Relaxed point defects in ZrRuP (P-62m)

Each is one defect in a periodic cell, named by the atoms that it adds and removes. Nearby atoms may have rearranged, and its site needn't be the most stable one. Unless it was free, the lattice is the bulk crystal's, which may come from another functional.

One interstitial H atom (HP6Ru6Zr6), relaxed in r2SCAN with the lattice free:
19
Lattice="6.4118 0.0638 -0.048 3.1507 -5.5847 0.048 0.0565 0.0979 -7.7169" pbc="T T T"
Ru 4.087 -4.043 -6.016
P 6.524 -3.532 -5.879
P 3.311 -1.677 -5.879
Ru 8.126 -5.386 -5.753
Ru 0.905 -1.217 -5.753
H 4.142 -3.947 -4.345
Zr 5.868 -5.479 -3.895
Zr 1.953 -3.219 -3.895
Zr 5.129 -2.239 -3.924
P 6.394 -0.047 -3.845
Ru 4.016 -4.166 -2.066
P 6.459 -3.625 -1.987
P 3.263 -1.78 -1.987
Ru 8.049 -5.479 -1.888
Ru 0.862 -1.33 -1.888
Zr 5.118 -2.257 -0.088
Zr 5.884 -5.504 -0.041
Zr 1.924 -3.217 -0.041
P 0.032 -0.024 -0.023
